Relaxed structures: In0.3125Al0.6875As0.375P0.625/GaAs0.8125P0.1875 on GaAs(001)

Each layer is strained to the substrate's lattice, and an alloy is one quasirandom cell.

A superlattice of the two layers (Al18As31Ga24In6P17), relaxed in r2SCAN:
96
Lattice="7.9917 0 0 0 7.9917 0 0 0 33.7491" pbc="T T T"
Al 4.064 4.03 0.647
Al 4.065 7.955 0.635
Al 7.929 0.015 0.661
Al 7.931 3.978 0.699
As 2.009 0.083 1.954
As 2.024 3.91 1.993
P 5.991 7.984 2.048
P 5.975 4 2.083
Al 5.968 1.98 3.403
Al 6.015 6.008 3.411
Al 2.036 1.978 3.468
In 1.991 6.01 3.512
As 7.983 1.998 4.792
P 7.862 5.993 4.846
As 4.017 1.89 4.911
As 4.138 6.094 4.958
In 7.949 4.035 6.409
In 7.954 7.953 6.408
In 4.033 3.991 6.456
Al 4.035 7.984 6.474
P 2.081 7.88 7.823
P 1.982 4.107 7.916
P 5.913 7.99 7.932
P 6.009 3.999 8.023
In 1.976 1.976 9.279
Al 6.022 1.98 9.25
Al 2.012 6.015 9.302
Al 5.982 6.012 9.294
P 7.978 6.017 10.624
As 4.123 1.995 10.743
P 7.867 1.979 10.698
P 4.012 6.001 10.66
Al 7.913 4.008 11.962
Al 4.072 4.058 12.049
Al 7.914 7.982 11.998
Al 4.073 7.933 12.06
As 1.98 0.077 13.318
As 1.973 3.921 13.3
P 6.022 4.034 13.428
P 6.016 7.957 13.447
Al 6.003 2.003 14.732
Al 1.984 2.003 14.795
Al 6.049 5.991 14.816
In 1.936 5.99 14.856
As 4.009 2.004 16.175
As 7.971 2.001 16.206
As 4.098 5.992 16.276
P 7.876 5.993 16.31
Ga 4.014 0.024 17.634
Ga 4.014 3.977 17.64
Ga 7.958 4.026 17.628
Ga 7.958 7.964 17.625
As 1.991 4.007 19.02
As 1.992 7.982 19.017
As 5.987 0.007 19.073
As 5.987 3.99 19.076
Ga 1.985 1.998 20.422
Ga 6.001 1.998 20.472
Ga 2.038 5.995 20.461
Ga 5.947 5.995 20.485
As 3.982 1.998 21.836
P 3.987 5.994 21.836
As 0.009 1.998 21.873
As 0.003 5.995 21.856
Ga 3.99 4.041 23.202
Ga 3.99 7.947 23.202
Ga 0.003 4.002 23.277
Ga 0.003 7.986 23.277
As 2.024 4.004 24.656
As 5.966 4.002 24.652
As 2.024 7.984 24.655
As 5.966 7.985 24.651
Ga 2.056 1.997 26.063
Ga 5.935 1.997 26.066
Ga 2.051 5.994 26.07
Ga 5.941 5.994 26.073
As 0.004 1.997 27.431
P 3.992 1.997 27.44
As 0.005 5.994 27.425
P 3.991 5.995 27.436
Ga 0.008 4.005 28.835
Ga 3.989 3.999 28.76
Ga 0.008 7.982 28.839
Ga 3.99 7.988 28.765
As 2.022 4.004 30.228
As 5.972 4.012 30.19
As 2.021 7.982 30.235
As 5.974 7.975 30.198
Ga 2.013 2 31.635
Ga 5.983 2.001 31.565
Ga 5.946 5.99 31.636
Ga 2.052 5.989 31.675
As 4.035 2 33.02
As 7.957 2.007 32.997
P 4.02 5.989 33.039
As 7.975 5.983 33.036
